Relaxed point defects in CdZn3Sn4N8 (P-4m2)

Each is one defect in a periodic cell, named by the atoms that it adds and removes. Nearby atoms may have rearranged, and its site needn't be the most stable one. Unless it was free, the lattice is the bulk crystal's, which may come from another functional.

One interstitial Sn atom (Cd4N32Sn17Zn12, charge +3, atomic moments summing to 0.8 μB), loosely relaxed in r2SCAN+rVV10:
65
Lattice="-6.794 -6.794 0 6.794 -6.794 0 0 -6.794 9.5876" pbc="T T T"
Zn -3.406 -6.798 0.003
Zn 3.402 -6.791 0.005
Zn 0.093 -3.402 0
Zn 3.205 -3.404 0.014
Zn -2.89 -3.34 0.014
Sn 1.408 -10.286 0.405
Zn -1.077 -10.115 0.366
N -3.381 -8.511 1.168
N 3.376 -8.521 1.175
N 3.401 -5.078 1.167
N -3.489 -5.041 1.168
N 0.017 -11.761 1.319
N 0.006 -8.64 1.316
N 0.005 -4.994 1.258
N 0.024 -1.81 1.26
Sn -5.069 -8.554 2.41
Sn 5.112 -8.525 2.402
Sn 1.712 -5.061 2.406
Sn -1.713 -5.034 2.385
Sn -1.79 -11.887 2.499
Sn -1.787 -8.466 2.521
Sn 1.776 -8.493 2.589
Sn 1.758 -11.931 2.659
N -1.802 -13.622 3.53
N -1.823 -6.722 3.532
N 1.833 -13.684 3.616
N 5.09 -10.183 3.639
N 1.833 -6.748 3.578
N -5.071 -10.205 3.658
N -1.693 -10.183 3.668
N 1.725 -10.194 3.763
Zn -3.353 -13.61 4.82
Cd -0.029 -13.633 4.83
Zn 3.444 -13.578 4.849
Zn -3.389 -10.195 4.803
Zn -0.013 -10.191 4.843
Zn 3.46 -10.189 4.847
Cd -0.019 -6.755 4.801
Zn 0.003 -3.397 4.781
N -3.313 -11.899 5.883
N 3.411 -11.882 5.941
N -3.324 -8.499 5.898
N 3.408 -8.497 5.935
N 0.031 -11.805 6.038
N 0.029 -8.573 6.028
N 0.004 -15.441 6.088
N 0.005 -4.952 6.073
Sn -5.006 -11.954 7.043
Sn 1.782 -15.238 7.072
Sn -1.731 -15.272 7.17
Sn -1.679 -11.887 7.164
Sn 1.742 -11.868 7.175
Sn 5.073 -11.906 7.171
Sn -1.675 -8.498 7.158
Sn 1.738 -8.518 7.168
N 2.124 -17.001 8.141
N -1.933 -16.988 8.318
N -4.966 -13.579 8.303
N -1.813 -13.58 8.342
N 1.833 -13.599 8.312
N 4.987 -13.601 8.336
N -1.499 -10.192 8.343
N 1.689 -10.19 8.382
Cd -6.773 -13.595 9.574
Cd 0.022 -13.597 9.576

N in place of one Cd atom (Cd3N33Sn16Zn12, charge +1), loosely relaxed in r2SCAN+rVV10:
64
Lattice="-6.794 -6.794 0 6.794 -6.794 0 0 -6.794 9.5876" pbc="T T T"
Zn -3.406 -10.188 0.015
Zn 0.016 -10.201 0.006
Zn 3.391 -10.202 0.015
Zn -3.443 -6.788 0.033
Cd 0.019 -6.794 0.007
Zn 0.016 -3.385 0
Zn 3.193 -6.795 0.221
N -3.392 -8.513 1.149
N -0.034 -11.762 1.225
N 3.394 -8.523 1.168
N -3.392 -5.074 1.151
N 3.393 -5.068 1.171
N -0.029 -1.826 1.223
N 0.009 -8.605 1.276
N 0.011 -4.983 1.276
Sn 1.686 -11.895 2.327
Sn -5.105 -8.486 2.327
Sn -1.699 -11.877 2.39
Sn -1.728 -8.525 2.394
Sn 1.716 -8.537 2.428
Sn 5.097 -8.504 2.385
Sn -1.725 -5.063 2.393
Sn 1.717 -5.05 2.431
N -1.824 -13.589 3.533
N 1.822 -13.587 3.502
N -1.815 -6.793 3.515
N 1.832 -6.794 3.533
N -5.076 -10.152 3.633
N -1.712 -10.195 3.648
N 1.721 -10.228 3.632
N 5.08 -10.185 3.645
Zn -3.395 -13.594 4.815
Cd 0.014 -13.59 4.77
Zn -6.778 -10.156 4.754
Zn -3.404 -10.202 4.769
Zn 0.024 -10.227 4.754
Zn 3.391 -10.168 4.766
Zn -3.394 -6.786 4.761
Cd -0.001 -6.795 4.764
N -3.403 -11.861 5.961
N 3.414 -11.903 5.969
N -3.379 -8.472 5.969
N 3.391 -8.521 5.965
N 0.012 -15.393 6.079
N 0.014 -11.783 6.076
N 0.043 -8.603 6.052
N 0.041 -4.984 6.05
Sn 5.109 -11.662 7.078
Sn -1.685 -8.716 7.077
Sn -1.722 -15.265 7.188
Sn 1.731 -15.323 7.211
Sn -5.057 -11.89 7.248
Sn -1.723 -11.907 7.183
Sn 1.73 -11.856 7.21
Sn 1.737 -8.492 7.252
N 1.906 -13.589 8.325
N 1.722 -16.981 8.441
N -1.712 -16.948 8.448
N -5.013 -13.587 8.366
N -1.814 -13.584 8.354
N -1.711 -10.226 8.446
N 1.723 -10.197 8.44
N 5.403 -13.588 8.543
N 6.332 -13.584 9.263

N in place of one Cd atom (Cd3N33Sn16Zn12, charge +3), loosely relaxed in r2SCAN+rVV10:
64
Lattice="-6.794 -6.794 0 6.794 -6.794 0 0 -6.794 9.5876" pbc="T T T"
Zn -3.394 -3.396 -0.001
Zn -3.421 -6.794 0.083
Zn 3.421 -6.794 0.085
N 0.005 -12.285 0.863
N 0.005 -1.324 0.877
N -3.38 -8.515 1.131
N 3.383 -8.515 1.13
N -3.381 -5.071 1.131
N 3.384 -5.071 1.129
N 0.002 -8.703 1.24
N 0.001 -4.885 1.242
Sn -1.732 -11.939 2.309
Sn 1.736 -11.935 2.31
Sn -5.057 -8.447 2.312
Sn 5.061 -8.443 2.311
Sn -1.716 -8.546 2.385
Sn 1.721 -8.543 2.386
Sn -1.718 -5.041 2.386
Sn 1.722 -5.043 2.386
N -1.824 -13.586 3.52
N 1.818 -13.587 3.518
N -1.806 -6.794 3.48
N 1.805 -6.793 3.486
N -1.679 -10.274 3.58
N 1.685 -10.268 3.581
N -5.107 -10.115 3.583
N 5.11 -10.108 3.583
Zn 0.002 -16.946 4.789
Cd -0.002 -13.587 4.799
Zn -3.393 -10.189 4.793
Zn 0.002 -10.233 4.793
Zn 3.397 -10.191 4.795
Zn -3.357 -6.793 4.794
Cd -0.005 -6.792 4.775
Zn 3.352 -6.789 4.803
N -3.478 -11.898 6.012
N 3.478 -11.904 6.006
N -3.314 -8.475 6.005
N 3.315 -8.477 6.009
N 0.001 -15.39 6.099
N 0.001 -11.788 6.103
N 0.001 -8.604 6.064
N 0 -4.983 6.067
Sn -1.748 -15.306 7.199
Sn 1.754 -15.303 7.198
Sn -1.748 -11.868 7.202
Sn 1.754 -11.871 7.201
Sn 5.145 -11.855 7.279
Sn -5.144 -11.849 7.277
Sn -1.646 -8.525 7.278
Sn 1.649 -8.531 7.276
N -1.912 -13.588 8.346
N 1.907 -13.588 8.351
N -1.72 -16.969 8.454
N 1.724 -16.967 8.455
N -1.72 -10.204 8.455
N 1.723 -10.206 8.455
N -5.489 -13.585 8.723
N 5.484 -13.585 8.717
Zn 0.002 -17.005 9.5
Zn 0.002 -10.164 9.506
Zn -3.395 -16.984 9.586
N -6.783 -13.583 9.576
Cd -0.001 -13.586 9.586

N in place of one Cd atom (Cd3N33Sn16Zn12, charge -1), loosely relaxed in r2SCAN+rVV10:
64
Lattice="-6.794 -6.794 0 6.794 -6.794 0 0 -6.794 9.5876" pbc="T T T"
Zn -3.426 -10.165 0.009
Zn 0.05 -10.202 0.009
Zn 3.369 -10.206 0.004
Zn -3.486 -6.794 0.006
Cd 0.007 -6.796 0.004
N 5.19 -6.837 0.026
Zn 0.049 -3.378 0.015
Zn 3.091 -6.79 0.256
N -3.392 -5.085 1.148
N 0.061 -11.761 1.211
N 3.294 -8.555 1.188
N -3.392 -8.499 1.156
N 3.299 -5.029 1.184
N 0.063 -1.826 1.224
N 0.008 -8.591 1.29
N 0.008 -4.998 1.288
Sn -1.679 -11.902 2.231
Sn 5.11 -8.491 2.234
Sn 1.709 -11.888 2.359
Sn -5.083 -8.494 2.37
Sn -1.731 -8.543 2.395
Sn -1.733 -5.054 2.391
Sn 1.686 -8.562 2.488
Sn 1.689 -5.027 2.484
N -1.833 -13.592 3.42
N 1.834 -13.585 3.541
N -1.816 -6.797 3.506
N -1.708 -10.246 3.592
N 5.08 -10.149 3.592
N 1.809 -6.793 3.56
N 1.731 -10.248 3.686
N -5.065 -10.14 3.69
Cd -0.046 -13.592 4.727
Zn -0.017 -16.936 4.753
Zn -3.357 -13.597 4.77
Zn -0.007 -10.259 4.754
Zn -3.354 -10.219 4.772
Zn 3.438 -10.177 4.78
Zn -3.374 -6.792 4.794
Cd -0.029 -6.793 4.807
N -3.378 -11.882 5.95
N 3.414 -8.509 5.95
N 3.458 -11.885 5.97
N 0.037 -8.649 6.026
N -3.34 -8.502 5.96
N 0.032 -4.947 6.035
N 0.003 -15.371 6.074
N 0.007 -11.815 6.08
Sn -1.725 -15.285 7.203
Sn 1.755 -15.327 7.165
Sn -5.062 -11.904 7.219
Sn -1.724 -11.895 7.205
Sn 1.757 -11.852 7.173
Sn 5.139 -11.754 7.195
Sn -1.655 -8.638 7.176
Sn 1.732 -8.484 7.219
N -5.043 -13.591 8.341
N 1.869 -13.591 8.3
N 1.728 -16.981 8.402
N -1.822 -13.59 8.356
N 5.255 -13.603 8.386
N 1.726 -10.196 8.407
N -1.703 -16.934 8.48
N -1.699 -10.24 8.476

N in place of one Cd atom (Cd3N33Sn16Zn12, charge +2, atomic moments summing to 0.8 μB), loosely relaxed in r2SCAN+rVV10:
64
Lattice="-6.794 -6.794 0 6.794 -6.794 0 0 -6.794 9.5876" pbc="T T T"
Zn 3.388 -10.199 0.007
Zn -3.44 -6.787 0.034
Cd 0.008 -6.792 -0.001
Zn 3.385 -3.391 0.004
Zn 3.198 -6.796 0.204
N -3.392 -8.513 1.138
N -3.391 -5.073 1.141
N -0.031 -11.762 1.211
N 3.384 -8.522 1.156
N 3.384 -5.068 1.155
N -0.029 -1.819 1.207
N 0.003 -8.622 1.271
N 0.005 -4.962 1.269
Sn 1.718 -11.894 2.339
Sn -5.075 -8.489 2.337
Sn -1.735 -11.878 2.388
Sn -1.735 -8.528 2.388
Sn 1.714 -8.539 2.42
Sn 5.064 -8.503 2.384
Sn -1.731 -5.06 2.387
Sn 1.715 -5.048 2.421
N -1.822 -13.589 3.523
N 1.815 -13.588 3.502
N -1.815 -6.793 3.503
N 1.821 -6.794 3.519
N -1.708 -10.204 3.636
N 1.709 -10.232 3.628
N 5.086 -10.176 3.634
N -5.086 -10.149 3.629
Zn 0.008 -16.954 4.766
Cd 0.008 -13.593 4.775
Zn -3.401 -10.196 4.774
Zn 0.013 -10.234 4.765
Zn 3.394 -10.171 4.77
Zn -3.387 -6.785 4.763
Cd -0.007 -6.797 4.765
Zn 3.387 -6.796 4.803
N -3.416 -11.869 5.954
N 3.427 -11.903 5.971
N -3.366 -8.468 5.971
N 3.38 -8.51 5.956
N 0.008 -15.394 6.08
N 0.008 -11.788 6.078
N 0.034 -8.604 6.055
N 0.031 -4.991 6.057
Sn 5.111 -11.687 7.111
Sn -1.682 -8.692 7.109
Sn -1.732 -15.273 7.181
Sn 1.736 -15.321 7.202
Sn -5.063 -11.877 7.239
Sn -1.733 -11.9 7.179
Sn 1.735 -11.858 7.201
Sn 1.731 -8.505 7.24
N -1.839 -13.586 8.348
N 1.899 -13.589 8.323
N 1.72 -16.978 8.437
N -5.047 -13.588 8.385
N -1.713 -10.227 8.45
N 1.721 -10.2 8.434
N -1.715 -16.946 8.451
N 5.517 -13.59 8.662
N 6.458 -13.587 9.368
Zn 0.015 -16.97 9.562
Zn 0.017 -10.197 9.56

N in place of one Cd atom (Cd3N33Sn16Zn12, charge -2, atomic moments summing to 0.7 μB), loosely relaxed in r2SCAN+rVV10:
64
Lattice="-6.794 -6.794 0 6.794 -6.794 0 0 -6.794 9.5876" pbc="T T T"
Zn -3.388 -10.212 0.042
Zn 3.388 -10.212 0.041
Zn 0.001 -3.347 0.039
Zn -3.418 -6.778 0.056
Cd -0.001 -6.813 0.064
Zn 3.418 -6.778 0.064
N 0.095 -12.113 0.212
N -3.4 -8.515 1.177
N 3.393 -8.518 1.181
N -3.481 -5.08 1.22
N 3.453 -5.079 1.219
N 0.004 -8.714 1.294
N -0.008 -4.987 1.295
N -0.002 -1.797 1.293
Sn -1.568 -11.883 2.439
Sn -5.1 -8.513 2.4
Sn -1.742 -8.547 2.425
Sn 1.742 -8.543 2.436
Sn 5.096 -8.508 2.398
Sn -1.764 -5.068 2.404
Sn 1.745 -5.07 2.411
Sn 1.557 -11.887 2.462
N -1.805 -6.804 3.525
N 1.794 -6.803 3.54
N -1.855 -13.619 3.58
N 1.846 -13.626 3.587
N -5.082 -10.198 3.66
N -1.722 -10.173 3.7
N 1.711 -10.175 3.706
N 5.07 -10.198 3.654
Cd -0.009 -13.602 4.806
Zn -3.403 -10.191 4.797
Zn -0.012 -10.165 4.83
Zn 3.401 -10.2 4.802
Zn -3.376 -6.804 4.826
Cd -0.01 -6.805 4.82
Zn 3.38 -6.805 4.826
Zn -0.006 -3.401 4.784
N -3.371 -11.862 5.942
N 3.379 -11.867 5.95
N 3.381 -8.531 5.949
N -3.372 -8.526 5.954
N -0.001 -15.415 6.087
N 0.002 -11.775 6.086
N -0.001 -8.601 6.122
N -0.001 -4.977 6.084
Sn -1.75 -15.283 7.18
Sn 1.753 -15.273 7.172
Sn -5.045 -11.872 7.177
Sn -1.721 -11.866 7.219
Sn 1.725 -11.867 7.22
Sn 5.053 -11.882 7.197
Sn 1.728 -8.51 7.24
Sn -1.721 -8.503 7.257
N -4.803 -13.578 8.236
N 4.802 -13.578 8.257
N -1.74 -16.967 8.413
N 1.755 -16.958 8.393
N -1.788 -13.587 8.355
N 1.784 -13.586 8.357
N -1.72 -10.203 8.471
N 1.721 -10.2 8.467
N 0.069 -19.98 9.394
Zn 0.01 -16.822 9.394

N in place of one Zn atom (Cd4N33Sn16Zn11, charge +1), loosely relaxed in r2SCAN+rVV10:
64
Lattice="-6.794 -6.794 0 6.794 -6.794 0 0 -6.794 9.5876" pbc="T T T"
Zn -3.38 -10.192 0.008
Zn -0.033 -10.19 0.009
Zn 3.383 -10.193 0.023
Cd -0.023 -6.789 0.009
Cd 6.772 -6.798 0.01
Zn 0.002 -3.399 0.003
N 3.436 -8.443 1.082
N -3.358 -5.147 1.083
N -3.314 -8.565 1.236
N 3.482 -5.022 1.238
N 0.009 -11.769 1.293
N 0.009 -8.611 1.293
N 0.039 -4.983 1.277
N 0.039 -1.813 1.275
Sn 1.784 -11.852 2.371
Sn -5.039 -8.518 2.418
Sn 1.784 -8.531 2.37
Sn 5.085 -8.517 2.376
Sn -1.71 -5.073 2.377
Sn 1.756 -5.071 2.419
Sn -1.633 -11.854 2.517
Sn -1.635 -8.527 2.515
N 1.818 -13.574 3.522
N 1.966 -10.191 3.48
N 1.819 -6.809 3.523
N -1.814 -13.605 3.558
N 5.171 -10.192 3.611
N -1.814 -6.778 3.559
N -5.008 -10.191 3.657
N -1.474 -10.189 4.095
Zn 3.465 -10.192 4.727
Zn 3.381 -13.585 4.804
Cd 0.018 -13.517 4.787
Zn -6.748 -10.194 4.778
Cd 0.017 -6.868 4.788
Zn 3.383 -6.8 4.805
Zn -3.429 -10.191 4.896
N -0.264 -10.19 5.061
N -0.179 -11.419 5.842
N -0.182 -8.965 5.844
N 3.384 -11.855 5.905
N 3.384 -8.529 5.905
N -0.019 -15.354 6.036
N -3.474 -11.895 5.972
N -3.473 -8.488 5.972
N -0.02 -5.032 6.038
Sn 1.694 -11.789 7.082
Sn 1.693 -8.594 7.082
Sn -1.749 -15.321 7.158
Sn 1.67 -15.291 7.219
Sn -5.124 -11.884 7.219
Sn 5.043 -11.856 7.16
Sn -1.817 -11.834 7.201
Sn -1.817 -8.548 7.203
N -5.03 -13.684 8.258
N -1.813 -13.592 8.275
N 4.983 -13.585 8.277
N 1.766 -13.493 8.26
N -1.725 -16.985 8.41
N 1.683 -16.984 8.447
N 1.697 -10.191 8.401
N -1.731 -10.192 8.468
Zn -3.381 -13.661 9.58
Zn 3.417 -13.515 9.582

N in place of one Zn atom (Cd4N33Sn16Zn11, charge +3), loosely relaxed in r2SCAN+rVV10:
64
Lattice="-6.794 -6.794 0 6.794 -6.794 0 0 -6.794 9.5876" pbc="T T T"
Cd 0.003 -13.585 0.017
Zn -3.36 -10.19 0.008
Zn 3.374 -10.191 0.025
Cd 0.003 -6.797 0.016
Zn 0.02 -3.399 0.019
N 3.429 -8.461 1.09
N -3.365 -5.126 1.089
N -3.331 -8.551 1.212
N 3.463 -5.036 1.21
N 0.016 -11.748 1.291
N 0.016 -8.633 1.291
N 0.034 -4.989 1.269
N 0.034 -1.808 1.267
Sn -1.65 -11.931 2.444
Sn 1.781 -11.835 2.394
Sn -5.048 -8.507 2.408
Sn -1.649 -8.453 2.445
Sn 1.78 -8.545 2.394
Sn 5.087 -8.531 2.372
Sn -1.708 -5.059 2.372
Sn 1.748 -5.082 2.408
N 1.816 -13.568 3.524
N 1.817 -6.814 3.526
N -1.819 -13.62 3.556
N -5.016 -10.192 3.629
N 1.863 -10.19 3.565
N 5.145 -10.192 3.617
N -1.818 -6.763 3.556
N -1.361 -10.191 4.13
Zn 3.442 -10.192 4.729
Zn 3.38 -13.575 4.795
Cd 0.014 -13.532 4.769
Zn -6.764 -10.196 4.762
Cd 0.014 -6.852 4.771
Zn 3.382 -6.807 4.798
Zn -3.523 -10.192 4.913
N -0.483 -10.191 5.185
N -0.163 -11.398 5.821
N -0.164 -8.987 5.821
N 3.393 -11.859 5.906
N -3.445 -8.497 5.95
N 3.393 -8.524 5.907
N -0.004 -15.357 6.019
N -3.446 -11.885 5.952
N -0.006 -5.031 6.024
Sn -1.729 -15.327 7.149
Sn 1.75 -11.793 7.129
Sn 1.75 -8.589 7.13
Sn 1.675 -15.297 7.205
Sn -5.119 -11.879 7.207
Sn -1.845 -11.855 7.233
Sn 5.062 -11.849 7.152
Sn -1.845 -8.527 7.233
N -5.01 -13.659 8.265
N -1.787 -13.597 8.278
N 5.006 -13.58 8.279
N 1.784 -13.518 8.263
N -1.711 -16.984 8.407
N 1.705 -16.984 8.435
N -1.698 -10.191 8.441
N 1.705 -10.191 8.421
Zn -0.019 -16.985 9.579
Zn -3.379 -13.634 9.585
Zn 3.414 -13.543 9.584

N in place of one Zn atom (Cd4N33Sn16Zn11, charge -1), loosely relaxed in r2SCAN+rVV10:
64
Lattice="-6.794 -6.794 0 6.794 -6.794 0 0 -6.794 9.5876" pbc="T T T"
Zn -3.365 -10.19 0.039
Zn 3.37 -10.19 0.039
Cd -0.017 -6.787 0.001
Cd 6.777 -6.801 0.002
Zn -0.013 -3.402 0.018
N -3.413 -8.474 1.122
N 3.422 -8.466 1.111
N -3.372 -5.119 1.113
N 3.381 -5.112 1.124
N -0.006 -11.779 1.253
N -0.007 -8.603 1.254
N -0.004 -4.99 1.279
N -0.004 -1.809 1.276
Sn 1.737 -11.851 2.366
Sn -1.734 -11.848 2.391
Sn -5.067 -8.515 2.397
Sn -1.736 -8.537 2.392
Sn 1.738 -8.532 2.364
Sn 5.061 -8.517 2.406
Sn -1.734 -5.072 2.409
Sn 1.728 -5.074 2.398
N -1.807 -13.576 3.54
N 1.803 -13.573 3.528
N -1.951 -10.193 3.502
N 1.978 -10.19 3.455
N -1.807 -6.808 3.541
N 1.803 -6.811 3.528
N -5.124 -10.191 3.625
N 5.12 -10.19 3.642
Cd 0.002 -13.407 4.807
Zn -3.435 -10.197 4.767
Zn 3.409 -10.192 4.775
Cd 0.002 -6.973 4.809
Zn -3.4 -6.797 4.794
Zn 3.394 -6.798 4.793
Zn 0.003 -3.392 4.768
N 0.145 -10.187 5.407
N -3.423 -11.871 5.937
N 3.398 -11.869 5.945
N -3.423 -8.519 5.936
N 3.399 -8.517 5.946
N 0 -15.325 6.007
N 0 -5.053 6.006
N 0.018 -11.396 6.084
N 0.018 -8.986 6.087
Sn -1.71 -15.311 7.158
Sn 1.704 -15.319 7.172
Sn -5.09 -11.857 7.172
Sn 5.083 -11.864 7.158
Sn -1.784 -11.823 7.204
Sn 1.786 -11.839 7.243
Sn -1.785 -8.56 7.205
Sn 1.788 -8.543 7.246
N -4.995 -13.576 8.303
N -1.806 -13.581 8.273
N 1.799 -13.6 8.302
N 4.988 -13.594 8.273
N -1.709 -16.985 8.407
N 1.696 -16.985 8.423
N -1.749 -10.192 8.487
N 1.733 -10.192 8.495
Zn -0.008 -16.984 9.582
Zn -3.389 -13.586 9.578
Zn 3.406 -13.587 9.577

N in place of one Sn atom (Cd4N33Sn15Zn12, charge +1), loosely relaxed in r2SCAN+rVV10:
64
Lattice="-6.794 -6.794 0 6.794 -6.794 0 0 -6.794 9.5876" pbc="T T T"
Zn -3.399 -10.177 0.017
Zn -3.373 -3.465 0.004
Zn 0.006 -3.399 0.025
Cd -6.666 -6.804 0.08
Zn -3.403 -6.77 0.078
N -3.366 -5.088 1.03
N 3.448 -8.52 1.117
N -3.397 -8.544 1.166
N 3.387 -5.089 1.159
N -0.003 -8.648 1.252
N -0.031 -4.983 1.289
N 0.038 -1.801 1.314
N 0.284 -11.704 1.624
Sn 1.755 -8.373 2.218
Sn -1.873 -5.095 2.34
N 1.022 -11.232 2.441
Sn -1.746 -8.497 2.392
Sn 5.096 -8.541 2.406
Sn 1.666 -5.036 2.406
Sn -1.9 -11.88 2.545
Sn -5.028 -8.449 2.491
N 1.485 -10.542 3.296
N -1.783 -6.797 3.52
N 1.839 -6.816 3.515
N -1.813 -13.619 3.561
N 1.865 -13.58 3.567
N -1.704 -10.18 3.649
N 5.08 -10.217 3.615
N -5.051 -10.22 3.666
Cd 0.093 -13.576 4.751
Zn -6.767 -10.204 4.78
Zn -3.415 -6.79 4.761
Cd -0.002 -6.783 4.783
Zn 3.388 -6.822 4.837
Zn 3.638 -10.259 4.926
Zn -3.424 -10.177 4.857
Zn -0.205 -10.212 4.958
N 3.378 -8.548 5.927
N -3.379 -11.899 5.956
N 3.424 -11.903 5.991
N -3.333 -8.504 5.982
N 0.007 -15.42 6.051
N -0.003 -11.803 6.1
N 0.03 -8.591 6.065
N 0.013 -4.986 6.072
Sn 1.752 -15.291 7.149
Sn -1.713 -15.317 7.159
Sn -5.054 -11.859 7.193
Sn -1.732 -11.876 7.242
Sn 1.736 -11.856 7.208
Sn 5.108 -11.878 7.224
Sn -1.689 -8.505 7.243
Sn 1.739 -8.534 7.218
N -4.953 -13.585 8.316
N -1.831 -13.634 8.306
N 1.833 -13.592 8.326
N -1.717 -16.988 8.445
N 1.742 -16.963 8.412
N 5.072 -13.567 8.407
N -1.672 -10.18 8.44
N 1.723 -10.196 8.457
Zn 0.02 -16.755 9.367
Zn 3.426 -13.564 9.574
Cd -0.03 -13.529 9.559

N in place of one Sn atom (Cd4N33Sn15Zn12, charge +3), loosely relaxed in r2SCAN+rVV10:
64
Lattice="-6.794 -6.794 0 6.794 -6.794 0 0 -6.794 9.5876" pbc="T T T"
Zn -3.389 -6.815 0.023
Zn -3.434 -3.461 0.029
Zn 0.009 -3.402 0.022
Cd -6.667 -6.808 0.06
N -3.305 -5.143 1.013
N -3.391 -8.536 1.142
N 3.442 -8.528 1.117
N -0.01 -8.64 1.244
N 3.378 -5.083 1.157
N -0.031 -4.982 1.285
N 0.029 -1.796 1.305
N 0.271 -11.706 1.65
Sn 1.748 -8.359 2.217
N 0.992 -11.192 2.443
Sn -5.027 -8.498 2.436
Sn -1.74 -8.495 2.387
Sn 5.09 -8.539 2.402
Sn -1.802 -5.094 2.385
Sn 1.666 -5.048 2.41
Sn -1.93 -11.877 2.561
N 1.533 -10.506 3.244
N -1.763 -6.802 3.531
N 1.834 -6.812 3.528
N 1.918 -13.651 3.609
N -1.793 -13.62 3.56
N 5.074 -10.209 3.623
N -5.061 -10.206 3.662
N -1.709 -10.17 3.653
Cd 0.095 -13.52 4.728
Zn -3.398 -13.613 4.833
Zn -6.773 -10.197 4.78
Zn -3.343 -6.8 4.789
Cd 0.013 -6.796 4.815
Zn 3.638 -10.255 4.935
Zn -3.432 -10.171 4.855
Zn -0.271 -10.192 4.999
N -3.38 -11.886 5.939
N 3.375 -8.547 5.921
N 0.026 -15.367 6.004
N 3.423 -11.904 5.983
N -3.334 -8.499 5.982
N -0.008 -11.796 6.101
N -0.003 -8.601 6.109
N 0.01 -4.973 6.063
Sn -1.712 -15.318 7.14
Sn 1.75 -15.291 7.156
Sn -5.054 -11.858 7.178
Sn -1.744 -11.883 7.232
Sn 1.741 -11.857 7.209
Sn 5.104 -11.881 7.219
Sn 1.738 -8.538 7.217
Sn -1.713 -8.505 7.287
N -4.953 -13.581 8.306
N -1.824 -13.636 8.305
N 1.834 -13.591 8.329
N -1.705 -16.978 8.426
N 1.724 -16.968 8.412
N 5.067 -13.56 8.417
N -1.718 -10.217 8.486
N 1.714 -10.198 8.46
Zn 0.012 -16.765 9.385
Zn -3.396 -16.979 9.584
Zn 3.422 -13.567 9.579
Cd -0.015 -13.533 9.553

N in place of one Sn atom (Cd4N33Sn15Zn12, charge -1), loosely relaxed in r2SCAN+rVV10:
64
Lattice="-6.794 -6.794 0 6.794 -6.794 0 0 -6.794 9.5876" pbc="T T T"
Cd 0.024 -13.554 0.015
Zn -3.383 -10.201 0.008
Zn 0.124 -10.173 0.031
Zn 3.384 -10.218 0.031
Zn -3.4 -6.787 0.007
Cd -0.001 -6.799 0.044
Zn 3.395 -6.802 0.035
N -3.301 -5.11 0.983
N -3.446 -8.511 1.159
N 3.353 -8.51 1.157
N 3.482 -5.078 1.172
N -0.074 -1.819 1.221
N -0.016 -8.649 1.296
N 0.032 -4.969 1.286
N 0.408 -11.934 1.609
Sn -5.157 -8.46 2.344
Sn -1.81 -5.075 2.319
N 1.454 -12.14 2.424
Sn -1.761 -8.55 2.392
Sn 5.018 -8.568 2.395
Sn 1.759 -5.047 2.399
Sn -1.656 -11.933 2.457
Sn 1.716 -8.606 2.468
N 1.681 -13.206 3.195
N -1.862 -6.807 3.488
N 1.825 -6.772 3.51
N -1.811 -13.653 3.562
N -1.711 -10.227 3.636
N 5.073 -10.233 3.634
N -5.081 -10.123 3.619
N 1.674 -10.102 3.791
Zn 3.396 -13.458 4.74
Cd -0.012 -6.792 4.742
Cd 0.028 -13.571 4.78
Zn -3.408 -10.172 4.781
Zn 0.014 -10.192 4.794
Zn 3.358 -10.203 4.755
Zn 3.378 -6.816 4.818
Zn -0.009 -3.406 4.751
N -3.396 -11.858 5.939
N -3.416 -8.435 5.886
N 0.027 -15.401 6.026
N 3.394 -11.857 5.97
N 3.432 -8.517 5.982
N -0.007 -4.98 6.05
N -0.009 -11.787 6.076
N -0.021 -8.574 6.068
Sn -1.688 -15.33 7.2
Sn 1.737 -15.299 7.175
Sn -5.07 -11.872 7.175
Sn -1.738 -11.869 7.215
Sn 1.717 -11.864 7.204
Sn 5.076 -11.854 7.2
Sn -1.74 -8.478 7.175
Sn 1.725 -8.527 7.166
N -4.986 -13.594 8.305
N -1.787 -13.613 8.312
N 1.817 -13.592 8.331
N 4.988 -13.561 8.35
N 1.732 -16.984 8.404
N -1.732 -10.156 8.392
N 1.722 -10.189 8.438
N -1.644 -17.006 8.493
Zn -0.032 -10.216 9.556

N in place of one Sn atom (Cd4N33Sn15Zn12, charge -3), loosely relaxed in r2SCAN+rVV10:
64
Lattice="-6.794 -6.794 0 6.794 -6.794 0 0 -6.794 9.5876" pbc="T T T"
Zn 0.004 -10.213 0.044
Zn -3.426 -6.846 0.029
Zn 3.375 -6.816 0.03
Zn -3.436 -3.465 0.018
Zn 3.336 -3.383 0.013
Cd -6.697 -6.784 0.118
N -3.164 -5.151 0.892
N 3.316 -8.547 1.145
N 3.364 -5.09 1.115
N -0.074 -11.755 1.192
N -3.527 -8.544 1.217
N -0.063 -1.917 1.213
N -0.054 -8.594 1.289
N 0.029 -5.001 1.252
Sn -1.695 -11.875 2.315
Sn 5.02 -8.556 2.348
Sn -1.769 -5.087 2.298
Sn -1.803 -8.549 2.389
Sn 1.729 -5.089 2.369
Sn 1.668 -8.602 2.45
Sn -5.235 -8.463 2.553
N 2.043 -11.801 2.851
N -1.824 -13.607 3.479
N -1.826 -6.802 3.501
N 1.819 -6.792 3.488
N 2.2 -12.646 3.605
N -5.12 -10.285 3.649
N -1.776 -10.223 3.63
N 5.056 -10.232 3.61
N 1.662 -9.921 3.937
Cd 0.108 -13.676 4.58
Zn -3.445 -10.216 4.765
Zn -0.06 -10.213 4.761
Zn 3.4 -10.163 4.788
Cd 0.026 -6.807 4.758
Zn 3.391 -6.793 4.758
Zn -0.022 -3.473 4.758
Zn -3.173 -6.732 4.938
N -3.414 -11.883 5.947
N -3.409 -8.486 5.922
N 3.423 -8.473 5.946
N 0.009 -15.428 5.994
N -0.003 -11.89 5.977
N 3.46 -11.837 6.02
N -0.061 -8.601 6.064
N -0.025 -5.019 6.103
Sn -1.702 -15.32 7.147
Sn 1.71 -11.891 7.146
Sn 1.707 -8.538 7.116
Sn 1.704 -15.323 7.159
Sn -5.073 -11.895 7.209
Sn -1.723 -11.912 7.165
Sn -1.739 -8.509 7.218
Sn 5.096 -11.864 7.313
N -4.983 -13.643 8.286
N -1.799 -13.634 8.278
N 1.804 -13.606 8.292
N 1.698 -16.981 8.399
N -1.743 -16.93 8.448
N 4.984 -13.613 8.383
N -1.729 -10.218 8.358
N 1.69 -10.212 8.367
Zn -0.029 -10.244 9.535
Cd -0.023 -13.6 9.585
